Relaxed surfaces of Zr4Ir2N (Fd-3m)

Miller indices refer to the conventional cell with roughly a = 12.4 Å. A slab's termination, or an adsorbate's site, needn't be the most stable one. Unless it was free, the lattice is the bulk crystal's, which may come from another functional.

A (100) slab with Zr4 beyond the crystal's formula (Ir12N6Zr28), relaxed in r2SCAN:
46
Lattice="8.7843 0 0 0 8.7843 0 0 0 24.3171" pbc="T T F"
Zr 0.446 2.827 7.691
Zr 3.946 2.827 7.691
Zr 0.446 5.958 7.691
Zr 3.946 5.958 7.691
Zr 6.588 4.392 8.471
Ir 6.588 1.72 8.597
Ir 6.588 7.064 8.597
Zr 4.459 0 9.025
Zr 8.718 0 9.025
N 0.017 4.392 9.119
N 4.375 4.392 9.119
Ir 2.196 1.637 9.22
Ir 2.196 7.147 9.22
Zr 2.196 4.392 9.854
Zr 4.977 2.78 10.659
Zr 8.2 2.78 10.659
Zr 4.977 6.004 10.659
Zr 8.2 6.004 10.659
Zr 6.588 0 11.387
Ir 0.521 0 11.707
Ir 3.871 0 11.707
Zr 2.196 2.196 12.159
N 6.588 2.196 12.159
Zr 2.196 6.588 12.159
N 6.588 6.588 12.159
Ir 0.521 4.392 12.61
Ir 3.871 4.392 12.61
Zr 6.588 4.392 12.93
Zr 4.977 1.612 13.658
Zr 8.2 1.612 13.658
Zr 4.977 7.172 13.658
Zr 8.2 7.172 13.658
Zr 2.196 0 14.463
Ir 2.196 2.755 15.097
Ir 2.196 6.029 15.097
N 0.017 0 15.198
N 4.375 0 15.198
Zr 4.459 4.392 15.292
Zr 8.718 4.392 15.292
Ir 6.588 2.672 15.72
Ir 6.588 6.112 15.72
Zr 6.588 0 15.846
Zr 0.446 1.565 16.626
Zr 3.946 1.565 16.626
Zr 0.446 7.219 16.626
Zr 3.946 7.219 16.626

A (100) slab with Zr6 beyond the crystal's formula (Ir32N16Zr70), relaxed in r2SCAN:
118
Lattice="12.4228 0 0 0 12.4228 0 0 0 27.4228" pbc="T T F"
Zr 1.762 0.765 7.683
Zr 7.651 2.325 7.747
Zr 10.109 4.949 7.72
Zr 1.359 8.571 7.705
Zr 3.923 10.969 7.717
Zr 5.48 4.637 7.797
Zr 11.644 10.808 7.756
Zr 4.711 1.525 8.515
Zr 10.752 7.879 8.528
Ir 2.868 3.367 8.583
Ir 0.233 5.985 8.56
Ir 6.653 12.029 8.675
Ir 9.012 9.964 8.767
Zr 0.146 3.255 8.93
Zr 6.308 9.225 8.881
Zr 2.915 6.091 8.961
Ir 9.793 2.849 9.121
Ir 3.536 8.851 9.146
Zr 9.377 0.13 9.162
Ir 12.141 0.486 9.211
N 6.244 3.139 9.166
N 9.343 6.236 9.151
N 12.416 9.366 9.182
N 3.144 12.377 9.155
Ir 5.578 6.579 9.535
Zr 7.776 4.772 9.843
Zr 1.585 10.859 9.914
Zr 8.558 7.756 10.631
Zr 2.405 1.531 10.685
Zr 6.92 1.564 10.71
Zr 4.674 3.84 10.713
Zr 10.899 5.459 10.694
Zr 0.712 7.76 10.685
Zr 10.872 10.047 10.735
Zr 4.708 11.631 10.667
Zr 7.768 10.844 11.391
Zr 1.564 4.638 11.465
Ir 12.135 2.778 11.635
Ir 5.928 8.94 11.57
Ir 3.441 6.459 11.663
Ir 9.651 0.272 11.833
Zr 9.443 2.955 11.991
Zr 3.243 9.14 12.023
Zr 12.329 0.082 12.063
N 3.131 3.058 12.204
N 12.419 6.204 12.191
Zr 6.147 6.259 12.161
N 9.325 9.268 12.21
N 6.206 12.393 12.177
Ir 8.846 5.656 12.595
Ir 6.736 3.566 12.696
Ir 0.524 9.786 12.691
Ir 2.595 11.851 12.663
Zr 4.666 1.51 12.947
Zr 10.86 7.738 12.92
Zr 7.764 0.721 13.711
Zr 1.553 2.316 13.711
Zr 3.858 4.618 13.729
Zr 11.671 4.618 13.693
Zr 1.553 6.954 13.711
Zr 7.764 8.572 13.711
Zr 5.461 10.818 13.678
Zr 10.067 10.818 13.745
Zr 10.862 1.51 14.476
Zr 4.669 7.738 14.503
Ir 8.793 3.566 14.727
Ir 2.582 9.786 14.731
Ir 6.683 5.656 14.828
Ir 0.51 11.851 14.76
N 12.397 3.058 15.219
N 3.11 6.204 15.231
N 6.203 9.268 15.213
N 9.322 12.393 15.246
Zr 9.382 6.259 15.262
Zr 3.2 0.082 15.36
Zr 6.086 2.955 15.432
Zr 12.285 9.14 15.4
Ir 5.877 0.272 15.59
Ir 3.394 2.778 15.788
Ir 12.088 6.459 15.76
Ir 9.6 8.94 15.853
Zr 1.541 4.638 15.958
Zr 7.761 10.844 16.032
Zr 0.701 1.531 16.738
Zr 8.608 1.564 16.713
Zr 10.854 3.84 16.71
Zr 4.629 5.459 16.729
Zr 2.394 7.76 16.738
Zr 4.656 10.047 16.688
Zr 6.971 7.756 16.792
Zr 10.821 11.631 16.756
Zr 1.521 10.859 17.509
Zr 7.753 4.772 17.58
Ir 9.951 6.579 17.888
Ir 3.388 0.486 18.212
N 3.112 9.366 18.241
Zr 6.151 0.13 18.261
Ir 5.736 2.849 18.302
N 9.284 3.139 18.257
N 6.186 6.236 18.272
Ir 11.993 8.851 18.277
N 12.384 12.377 18.268
Zr 2.96 3.255 18.493
Zr 0.191 6.091 18.461
Zr 9.221 9.225 18.541
Ir 6.516 9.964 18.656
Ir 8.876 12.029 18.747
Ir 0.238 3.367 18.84
Zr 10.818 1.525 18.908
Ir 2.873 5.985 18.863
Zr 4.777 7.879 18.894
Zr 10.049 4.637 19.626
Zr 1.344 0.765 19.74
Zr 7.877 2.325 19.676
Zr 5.419 4.949 19.703
Zr 1.747 8.571 19.718
Zr 3.885 10.808 19.666
Zr 11.606 10.969 19.706

A (100) slab with Zr4 beyond the crystal's formula (Ir32N16Zr68), relaxed in r2SCAN:
116
Lattice="12.4228 0 0 0 12.4228 0 0 0 27.4228" pbc="T T F"
Zr 1.719 0.914 7.7
Zr 7.388 2.101 7.702
Zr 10.325 5.001 7.662
Zr 1.25 8.335 7.682
Zr 11.52 10.704 7.686
Zr 4.122 11.204 7.694
Zr 4.532 1.769 8.521
Zr 10.692 7.883 8.483
Ir 0.423 5.776 8.634
Ir 6.653 12.016 8.659
Ir 2.346 3.487 8.763
Ir 8.933 10.065 8.753
Zr 3.229 6.194 8.928
Ir 9.474 2.94 8.994
N 9.339 6.245 9.021
Ir 3.473 8.96 9.026
Zr 6.216 9.198 8.951
N 3.131 0.019 9.124
N 6.18 3.09 9.109
N 12.416 9.296 9.121
Zr 9.446 0.25 9.165
Zr 12.165 2.957 9.18
Ir 12.19 0.222 9.25
Zr 7.633 4.817 9.588
Zr 1.623 10.808 9.77
Ir 5.705 6.668 9.93
Zr 4.701 3.909 10.645
Zr 10.91 5.493 10.635
Zr 8.532 7.739 10.587
Zr 2.377 1.538 10.708
Zr 6.922 1.559 10.706
Zr 0.757 7.728 10.66
Zr 10.885 10.051 10.691
Zr 4.694 11.678 10.675
Zr 1.584 4.65 11.384
Zr 7.776 10.849 11.375
Ir 3.532 6.493 11.686
Ir 5.923 8.884 11.694
Ir 9.695 0.302 11.827
Ir 12.094 2.716 11.849
Zr 9.424 2.983 11.87
Zr 3.253 9.145 11.972
Zr 12.397 0.009 12.09
N 3.134 3.097 12.179
N 0.027 6.208 12.158
N 9.327 9.289 12.165
N 6.212 12.402 12.172
Ir 9.006 5.672 12.411
Zr 6.326 6.116 12.366
Ir 2.655 11.825 12.645
Ir 6.742 3.438 12.734
Ir 0.538 9.723 12.704
Zr 10.869 7.771 12.909
Zr 4.656 1.57 12.965
Zr 7.764 0.752 13.711
Zr 1.553 2.366 13.711
Zr 3.845 4.662 13.73
Zr 11.683 4.662 13.693
Zr 1.553 6.972 13.711
Zr 7.764 8.637 13.711
Zr 5.453 10.854 13.693
Zr 10.075 10.854 13.73
Zr 10.873 1.57 14.458
Zr 4.66 7.771 14.514
Ir 8.786 3.438 14.688
Ir 2.568 9.723 14.719
Ir 0.451 11.825 14.778
Ir 6.522 5.672 15.011
Zr 9.202 6.116 15.057
N 12.395 3.097 15.244
Zr 3.132 0.009 15.333
N 3.079 6.208 15.265
N 6.202 9.289 15.258
N 9.316 12.402 15.251
Zr 12.276 9.145 15.45
Ir 5.834 0.302 15.596
Ir 3.435 2.716 15.573
Zr 6.104 2.983 15.553
Ir 11.997 6.493 15.737
Ir 9.606 8.884 15.729
Zr 1.522 4.65 16.039
Zr 7.753 10.849 16.048
Zr 0.729 1.538 16.715
Zr 8.607 1.559 16.717
Zr 4.643 10.051 16.732
Zr 10.835 11.678 16.748
Zr 10.828 3.909 16.778
Zr 4.619 5.493 16.788
Zr 2.349 7.728 16.763
Zr 6.996 7.739 16.836
Ir 9.823 6.668 17.493
Zr 1.483 10.808 17.653
Zr 7.895 4.817 17.835
Ir 3.339 0.222 18.173
Zr 3.364 2.957 18.243
N 12.398 0.019 18.299
Zr 6.082 0.25 18.258
N 9.349 3.09 18.314
N 3.112 9.296 18.302
Ir 6.054 2.94 18.429
N 6.19 6.245 18.402
Ir 12.055 8.96 18.397
Zr 12.3 6.194 18.495
Zr 9.312 9.198 18.472
Ir 0.76 3.487 18.66
Ir 6.595 10.065 18.67
Ir 2.683 5.776 18.789
Ir 8.875 12.016 18.764
Zr 10.996 1.769 18.902
Zr 4.837 7.883 18.94
Zr 1.387 0.914 19.723
Zr 8.14 2.101 19.72
Zr 1.856 8.335 19.74
Zr 4.008 10.704 19.736
Zr 11.406 11.204 19.729
Zr 5.203 5.001 19.761

A (100) slab with NZr4 beyond the crystal's formula (Ir30N16Zr64), relaxed in r2SCAN:
110
Lattice="12.4228 0 0 0 12.4228 0 0 0 27.4228" pbc="T T F"
Zr 7.17 1.258 7.714
Zr 2.176 1.755 7.699
Zr 4.417 4.015 7.695
Zr 4.917 11.46 7.717
Zr 1.375 4.768 8.412
Zr 7.923 10.658 8.487
Ir 12.072 2.435 8.736
Ir 9.724 0.614 8.797
Ir 3.774 6.58 8.758
Ir 5.595 8.936 8.771
Zr 9.32 3.283 8.976
Zr 6.437 6.191 8.973
N 3.084 3.12 9.098
Ir 6.56 3.413 9.091
Zr 2.98 9.338 9.076
Zr 0.041 12.236 9.089
N 6.274 12.355 9.129
N 0.074 6.183 9.169
Ir 2.809 12.09 9.154
N 9.322 9.353 9.303
Zr 10.763 7.601 9.588
Zr 4.683 1.541 9.801
Ir 8.91 5.796 9.977
Zr 11.637 4.676 10.599
Zr 1.598 6.912 10.576
Zr 7.8 0.72 10.684
Zr 1.537 2.38 10.663
Zr 3.859 4.667 10.652
Zr 7.82 8.501 10.689
Zr 5.517 10.827 10.696
Zr 10.033 10.848 10.7
Zr 10.845 1.573 11.379
Zr 4.714 7.714 11.395
Ir 8.988 3.604 11.731
Ir 6.726 5.873 11.724
Ir 2.814 9.641 11.701
Ir 0.335 12.135 11.706
Zr 0.131 9.461 11.876
Zr 6.324 3.209 12.016
Zr 3.031 12.334 12.018
N 9.302 0.027 12.214
N 0.004 3.132 12.159
N 3.15 6.181 12.162
N 6.245 9.304 12.211
Zr 9.491 6.359 12.428
Ir 12.152 6.764 12.38
Ir 5.725 0.531 12.682
Ir 3.634 2.622 12.678
Ir 9.818 9.026 12.786
Zr 1.563 4.651 12.905
Zr 7.762 10.86 12.974
Zr 0.769 1.559 13.699
Zr 8.548 1.559 13.724
Zr 10.87 3.777 13.711
Zr 4.659 5.422 13.711
Zr 2.367 7.758 13.655
Zr 4.659 10.047 13.711
Zr 10.87 11.684 13.711
Zr 6.95 7.758 13.768
Zr 1.555 10.86 14.448
Zr 7.755 4.651 14.518
Ir 11.922 9.026 14.636
Ir 3.592 0.531 14.741
Ir 5.683 2.622 14.744
Zr 12.249 6.359 14.995
Ir 9.587 6.764 15.043
N 0.015 0.027 15.209
N 3.072 9.304 15.211
N 9.313 3.132 15.263
N 6.167 6.181 15.261
Zr 2.993 3.209 15.406
Zr 6.286 12.334 15.404
Zr 9.186 9.461 15.547
Ir 0.329 3.604 15.692
Ir 2.591 5.873 15.699
Ir 6.503 9.641 15.722
Ir 8.983 12.135 15.716
Zr 10.895 1.573 16.043
Zr 4.603 7.714 16.028
Zr 1.517 0.72 16.739
Zr 1.497 8.501 16.734
Zr 3.8 10.827 16.727
Zr 11.707 10.848 16.723
Zr 7.78 2.38 16.76
Zr 5.458 4.667 16.771
Zr 10.103 4.676 16.824
Zr 7.719 6.912 16.846
Ir 0.407 5.796 17.446
Zr 4.634 1.541 17.622
Zr 10.977 7.601 17.834
N 12.418 9.353 18.12
N 6.233 3.12 18.325
Ir 2.757 3.413 18.332
N 9.243 6.183 18.254
Zr 6.337 9.338 18.347
Ir 6.508 12.09 18.269
Zr 9.276 12.236 18.333
N 3.043 12.355 18.293
Zr 12.42 3.283 18.447
Zr 2.881 6.191 18.45
Ir 12.016 0.614 18.626
Ir 9.668 2.435 18.686
Ir 5.544 6.58 18.664
Ir 3.722 8.936 18.652
Zr 1.394 10.658 18.935
Zr 7.942 4.768 19.011
Zr 2.147 1.258 19.708
Zr 7.141 1.755 19.724
Zr 4.9 4.015 19.728
Zr 4.4 11.46 19.706

A (100) slab with NZr6 beyond the crystal's formula (Ir30N16Zr66), relaxed in r2SCAN:
112
Lattice="12.4228 0 0 0 12.4228 0 0 0 27.4228" pbc="T T F"
Zr 7.063 1.258 7.717
Zr 2.09 1.813 7.682
Zr 4.413 3.973 7.654
Zr 4.828 11.478 7.717
Zr 10.932 5.273 7.86
Zr 1.54 4.771 8.46
Zr 7.862 10.643 8.496
Ir 11.953 2.697 8.65
Ir 9.646 0.538 8.824
Ir 3.729 6.607 8.772
Ir 5.549 8.951 8.764
Zr 6.412 6.231 8.9
N 12.336 6.216 9.012
Zr 12.379 12.352 9.013
N 3.058 3.125 9.11
Ir 6.459 3.476 9.088
Zr 2.905 9.358 9.105
N 6.21 12.343 9.135
Zr 9.164 3.107 9.169
Ir 2.721 12.122 9.154
N 9.287 9.379 9.344
Ir 9.011 5.747 9.715
Zr 4.612 1.546 9.786
Zr 10.747 7.787 9.756
Zr 1.532 6.906 10.541
Zr 3.866 4.667 10.649
Zr 7.714 0.641 10.713
Zr 1.525 2.365 10.666
Zr 11.652 4.625 10.721
Zr 7.757 8.509 10.715
Zr 5.471 10.808 10.695
Zr 10.003 10.879 10.707
Zr 10.823 1.533 11.408
Zr 4.679 7.69 11.388
Ir 6.769 5.87 11.6
Ir 0.327 12.171 11.646
Ir 2.829 9.634 11.74
Ir 8.981 3.632 11.827
Zr 0.156 9.496 11.856
Zr 6.311 3.192 12
Zr 3.016 12.322 12.015
N 9.281 0.016 12.244
N 0.017 3.116 12.164
N 3.14 6.17 12.172
N 6.233 9.293 12.215
Zr 9.474 6.336 12.355
Ir 12.148 6.78 12.397
Ir 5.718 0.526 12.688
Ir 3.629 2.631 12.689
Ir 9.851 8.995 12.767
Zr 1.577 4.648 12.923
Zr 7.762 10.828 12.995
Zr 0.782 1.546 13.701
Zr 8.535 1.546 13.722
Zr 10.87 3.756 13.711
Zr 4.659 5.397 13.711
Zr 2.367 7.733 13.654
Zr 4.659 10.042 13.711
Zr 10.87 11.659 13.711
Zr 6.95 7.733 13.769
Zr 1.556 10.828 14.428
Zr 7.74 4.648 14.5
Ir 3.599 0.526 14.735
Ir 5.688 2.631 14.734
Ir 11.888 8.995 14.655
Ir 9.591 6.78 15.026
Zr 12.266 6.336 15.068
N 0.036 0.016 15.178
N 3.085 9.293 15.208
N 9.3 3.116 15.259
N 6.177 6.17 15.251
Zr 3.006 3.192 15.423
Zr 6.301 12.322 15.408
Ir 0.336 3.632 15.596
Zr 9.161 9.496 15.567
Ir 6.488 9.634 15.683
Ir 2.548 5.87 15.823
Ir 8.99 12.171 15.777
Zr 10.917 1.533 16.015
Zr 4.638 7.69 16.034
Zr 1.603 0.641 16.71
Zr 10.088 4.625 16.702
Zr 1.56 8.509 16.708
Zr 3.846 10.808 16.728
Zr 11.737 10.879 16.716
Zr 7.792 2.365 16.757
Zr 5.451 4.667 16.773
Zr 7.785 6.906 16.882
Zr 4.705 1.546 17.637
Ir 0.306 5.747 17.708
Zr 10.993 7.787 17.667
N 0.03 9.379 18.079
Zr 0.153 3.107 18.254
N 6.259 3.125 18.313
Ir 2.859 3.476 18.335
Zr 6.412 9.358 18.318
Ir 6.596 12.122 18.268
N 3.107 12.343 18.287
N 9.404 6.216 18.411
Zr 9.361 12.352 18.409
Zr 2.905 6.231 18.523
Ir 12.094 0.538 18.599
Ir 5.588 6.607 18.651
Ir 3.768 8.951 18.659
Ir 9.787 2.697 18.773
Zr 1.455 10.643 18.927
Zr 7.777 4.771 18.962
Zr 10.808 5.273 19.563
Zr 2.254 1.258 19.706
Zr 7.227 1.813 19.741
Zr 4.489 11.478 19.706
Zr 4.904 3.973 19.768

A (100) slab with Ir4Zr8 beyond the crystal's formula (Ir32N14Zr64), relaxed in r2SCAN:
110
Lattice="12.4228 0 0 0 12.4228 0 0 0 27.4228" pbc="T T F"
Zr 7.102 1.341 7.704
Zr 2.232 1.752 7.709
Zr 4.45 3.992 7.71
Zr 4.856 11.535 7.706
Zr 1.52 4.669 8.465
Zr 7.85 10.763 8.453
Ir 9.666 0.666 8.732
Ir 12.108 2.48 8.715
Ir 3.767 6.514 8.721
Ir 5.574 8.948 8.732
Zr 9.355 3.312 8.943
Zr 2.933 9.254 8.915
Zr 12.414 12.234 8.942
Zr 6.438 6.188 8.984
Ir 6.574 3.435 9.141
Ir 2.752 12.041 9.149
N 6.223 12.398 9.115
N 3.09 3.111 9.156
N 9.224 9.419 9.216
Zr 10.7 7.949 9.568
Zr 4.651 1.546 9.846
Ir 8.963 5.804 9.932
Ir 0.443 9.715 9.865
Zr 11.623 4.626 10.61
Zr 1.607 7.004 10.587
Zr 7.738 8.545 10.614
Zr 10.086 10.918 10.594
Zr 7.785 0.756 10.657
Zr 1.529 2.324 10.677
Zr 3.873 4.662 10.675
Zr 5.444 10.829 10.658
Zr 10.866 1.555 11.366
Zr 4.674 7.747 11.364
Ir 8.99 3.589 11.703
Ir 6.729 5.874 11.712
Ir 2.68 9.636 11.658
Ir 0.334 11.968 11.656
Zr 6.328 3.208 12.039
Zr 3.004 12.304 12.06
N 9.304 0.041 12.166
N 0.014 3.069 12.162
N 3.152 6.189 12.154
N 6.182 9.323 12.172
Ir 12.183 6.492 12.343
Zr 12.304 9.197 12.3
Zr 9.49 6.387 12.386
Ir 9.605 9.078 12.467
Ir 5.69 0.523 12.659
Ir 3.627 2.584 12.676
Zr 1.581 4.621 12.895
Zr 7.731 10.893 12.897
Zr 0.747 1.545 13.716
Zr 8.57 1.545 13.707
Zr 10.87 3.786 13.711
Zr 4.659 5.456 13.711
Zr 2.416 7.758 13.691
Zr 6.901 7.758 13.731
Zr 4.659 10.05 13.711
Zr 10.87 11.724 13.711
Zr 7.736 4.621 14.528
Zr 1.586 10.893 14.526
Ir 5.69 2.584 14.747
Ir 3.627 0.523 14.764
Zr 12.25 6.387 15.037
Ir 12.135 9.078 14.956
Ir 9.557 6.492 15.08
Zr 9.436 9.197 15.123
N 0.013 0.041 15.256
N 9.303 3.069 15.261
N 6.166 6.189 15.268
N 3.135 9.323 15.251
Zr 2.989 3.208 15.384
Zr 6.313 12.304 15.363
Ir 0.327 3.589 15.72
Ir 2.588 5.874 15.711
Ir 6.638 9.636 15.765
Ir 8.983 11.968 15.767
Zr 10.873 1.555 16.057
Zr 4.643 7.747 16.058
Zr 7.788 2.324 16.746
Zr 5.444 4.662 16.747
Zr 1.532 0.756 16.766
Zr 10.117 4.626 16.813
Zr 7.71 7.004 16.835
Zr 1.579 8.545 16.809
Zr 3.873 10.829 16.765
Zr 11.654 10.918 16.829
Ir 0.354 5.804 17.491
Zr 4.666 1.546 17.577
Ir 8.874 9.715 17.557
Zr 11.04 7.949 17.855
N 0.093 9.419 18.207
N 6.227 3.111 18.267
Ir 2.743 3.435 18.282
Ir 6.565 12.041 18.274
N 3.094 12.398 18.308
Zr 2.879 6.188 18.438
Zr 12.385 3.312 18.48
Zr 6.384 9.254 18.508
Zr 9.326 12.234 18.481
Ir 12.074 0.666 18.69
Ir 9.631 2.48 18.708
Ir 5.55 6.514 18.702
Ir 3.743 8.948 18.69
Zr 7.797 4.669 18.957
Zr 1.467 10.763 18.97
Zr 2.215 1.341 19.719
Zr 7.086 1.752 19.714
Zr 4.868 3.992 19.713
Zr 4.461 11.535 19.717

A (100) slab with Zr2 beyond the crystal's formula (Ir32N16Zr66), relaxed in r2SCAN:
114
Lattice="12.4228 0 0 0 12.4228 0 0 0 27.4228" pbc="T T F"
Zr 7.139 1.362 7.739
Zr 2.056 1.896 7.708
Zr 4.48 3.994 7.676
Zr 11.195 5.23 7.728
Zr 4.866 11.585 7.685
Zr 7.898 10.78 8.447
Zr 1.663 4.87 8.507
Ir 11.937 2.705 8.677
Ir 3.823 6.563 8.724
Ir 5.624 8.955 8.737
Ir 9.678 0.741 8.778
Zr 2.981 9.286 8.93
Zr 12.384 12.302 8.928
Zr 6.463 6.165 9.037
N 3.07 3.129 9.126
N 0.011 6.192 9.099
Ir 2.713 12.078 9.063
N 6.22 12.394 9.121
Zr 9.15 3.364 9.236
Ir 9.208 6.033 9.19
N 9.292 9.49 9.228
Ir 6.409 3.407 9.254
Zr 10.902 7.976 9.521
Zr 4.583 1.53 9.803
Ir 0.517 9.789 9.892
Zr 1.487 7.024 10.617
Zr 7.774 8.576 10.563
Zr 10.092 10.894 10.644
Zr 7.745 0.693 10.693
Zr 1.512 2.363 10.677
Zr 3.855 4.672 10.695
Zr 11.705 4.675 10.71
Zr 5.459 10.816 10.651
Zr 10.86 1.546 11.379
Zr 4.645 7.757 11.373
Ir 6.528 5.801 11.735
Ir 2.691 9.592 11.694
Ir 0.289 11.999 11.651
Ir 8.935 3.412 11.886
Zr 9.224 6.113 11.924
Zr 2.968 12.251 11.997
Zr 6.25 3.108 12.095
N 12.419 3.089 12.162
N 3.082 6.197 12.179
N 6.195 9.297 12.164
N 9.3 12.4 12.194
Zr 12.336 9.234 12.314
Ir 9.643 8.809 12.499
Ir 3.568 2.519 12.634
Ir 5.677 0.42 12.698
Ir 11.913 6.549 12.715
Zr 1.559 4.669 12.947
Zr 7.746 10.845 12.906
Zr 0.752 1.52 13.688
Zr 8.565 1.52 13.735
Zr 10.87 3.846 13.711
Zr 4.659 5.479 13.711
Zr 2.368 7.747 13.745
Zr 6.949 7.747 13.678
Zr 4.659 10.045 13.711
Zr 10.87 11.728 13.711
Zr 7.759 4.669 14.476
Zr 1.571 10.845 14.517
Ir 3.64 0.42 14.725
Ir 9.827 6.549 14.707
Ir 5.749 2.519 14.789
Ir 12.097 8.809 14.923
Zr 9.404 9.234 15.109
N 6.235 6.197 15.244
N 0.017 12.4 15.229
Zr 3.067 3.108 15.328
N 9.321 3.089 15.26
N 3.122 9.297 15.259
Zr 6.349 12.251 15.426
Ir 0.383 3.412 15.537
Zr 0.093 6.113 15.498
Ir 2.789 5.801 15.688
Ir 6.626 9.592 15.728
Ir 9.029 11.999 15.772
Zr 10.88 1.546 16.044
Zr 4.672 7.757 16.049
Zr 1.572 0.693 16.73
Zr 7.805 2.363 16.746
Zr 5.462 4.672 16.728
Zr 10.035 4.675 16.713
Zr 7.83 7.024 16.806
Zr 3.859 10.816 16.772
Zr 11.648 10.894 16.779
Zr 1.543 8.576 16.86
Ir 8.8 9.789 17.531
Zr 4.734 1.53 17.62
Zr 10.838 7.976 17.902
Zr 0.167 3.364 18.187
Ir 2.908 3.407 18.169
Ir 0.109 6.033 18.233
N 0.026 9.49 18.195
N 6.247 3.129 18.297
N 9.306 6.192 18.323
N 3.097 12.394 18.302
Zr 2.854 6.165 18.386
Ir 6.604 12.078 18.36
Zr 6.336 9.286 18.493
Zr 9.356 12.302 18.495
Ir 12.062 0.741 18.645
Ir 9.803 2.705 18.745
Ir 5.494 6.563 18.699
Ir 3.693 8.955 18.686
Zr 7.654 4.87 18.916
Zr 1.419 10.78 18.976
Zr 2.178 1.362 19.684
Zr 7.261 1.896 19.714
Zr 4.837 3.994 19.746
Zr 10.545 5.23 19.695
Zr 4.451 11.585 19.737

A (100) slab with Ir4Zr16 beyond the crystal's formula (Ir32N14Zr72), relaxed in r2SCAN:
118
Lattice="12.4228 0 0 0 12.4228 0 0 0 27.4228" pbc="T T F"
Zr 1.697 0.778 7.698
Zr 7.613 2.303 7.705
Zr 5.41 4.511 7.712
Zr 10.025 4.782 7.663
Zr 7.874 6.907 7.68
Zr 1.418 8.552 7.711
Zr 11.658 10.74 7.718
Zr 3.887 11.016 7.694
Zr 4.66 1.554 8.499
Zr 10.891 7.789 8.481
Ir 2.828 3.44 8.602
Ir 0.294 5.941 8.624
Ir 9.045 9.615 8.633
Ir 6.546 12.141 8.601
Zr 0.11 3.233 8.956
Zr 3.044 6.155 9.046
Zr 6.335 9.424 8.959
Zr 9.263 12.366 9.049
N 3.098 12.412 9.148
Ir 12.028 0.458 9.169
Ir 9.765 2.777 9.195
N 6.234 3.127 9.158
Ir 5.876 6.658 9.226
Ir 3.563 8.916 9.151
N 0.03 9.346 9.186
Zr 1.565 10.875 9.913
Zr 7.738 4.62 9.965
Zr 2.378 1.551 10.687
Zr 6.922 1.554 10.704
Zr 4.659 3.816 10.705
Zr 10.898 5.451 10.71
Zr 0.727 7.777 10.706
Zr 8.557 7.793 10.712
Zr 10.885 10.041 10.71
Zr 4.66 11.692 10.683
Zr 1.56 4.651 11.466
Zr 7.76 10.874 11.464
Ir 9.619 0.264 11.732
Ir 12.137 2.804 11.651
Ir 3.401 6.49 11.733
Ir 5.933 9.002 11.657
Zr 12.302 0.12 12.028
Zr 9.454 2.95 12.031
Zr 3.246 9.175 12.008
Zr 6.089 6.319 12.065
N 6.191 0.003 12.194
N 3.12 3.073 12.205
N 12.403 6.222 12.191
N 9.34 9.284 12.203
Ir 8.799 5.667 12.595
Ir 6.733 3.611 12.699
Ir 0.526 9.829 12.687
Ir 2.59 11.893 12.672
Zr 4.649 1.53 12.949
Zr 10.878 7.759 12.948
Zr 7.764 0.758 13.711
Zr 1.553 2.324 13.711
Zr 3.867 4.635 13.717
Zr 11.662 4.635 13.706
Zr 1.553 6.976 13.711
Zr 7.764 8.559 13.711
Zr 5.438 10.854 13.698
Zr 10.09 10.854 13.725
Zr 10.879 1.53 14.474
Zr 4.651 7.759 14.475
Ir 8.796 3.611 14.724
Ir 2.58 9.829 14.736
Ir 6.73 5.667 14.828
Ir 0.516 11.893 14.751
N 9.337 0.003 15.229
N 12.408 3.073 15.218
N 3.126 6.222 15.232
N 6.188 9.284 15.22
Zr 3.226 0.12 15.395
Zr 6.075 2.95 15.391
Zr 9.44 6.319 15.358
Zr 12.282 9.175 15.415
Ir 5.91 0.264 15.691
Ir 12.128 6.49 15.69
Ir 3.391 2.804 15.772
Ir 9.595 9.002 15.766
Zr 1.545 4.651 15.957
Zr 7.768 10.874 15.959
Zr 0.728 1.551 16.736
Zr 8.607 1.554 16.719
Zr 10.87 3.816 16.718
Zr 4.63 5.451 16.713
Zr 2.379 7.777 16.717
Zr 6.971 7.793 16.711
Zr 4.644 10.041 16.713
Zr 10.869 11.692 16.74
Zr 7.79 4.62 17.458
Zr 1.541 10.875 17.51
Ir 5.764 2.777 18.228
Ir 9.653 6.658 18.197
N 3.075 9.346 18.237
Ir 3.501 0.458 18.254
N 9.295 3.127 18.265
Ir 11.966 8.916 18.272
N 0.008 12.412 18.275
Zr 0.062 6.155 18.377
Zr 6.265 12.366 18.374
Zr 2.996 3.233 18.467
Zr 9.193 9.424 18.463
Ir 0.278 3.44 18.821
Ir 2.812 5.941 18.799
Ir 6.484 9.615 18.79
Ir 8.982 12.141 18.822
Zr 10.868 1.554 18.923
Zr 4.637 7.789 18.942
Zr 1.409 0.778 19.724
Zr 7.915 2.303 19.718
Zr 10.118 4.511 19.711
Zr 7.654 6.907 19.743
Zr 1.688 8.552 19.712
Zr 3.87 10.74 19.705
Zr 11.642 11.016 19.729
Zr 5.504 4.782 19.76
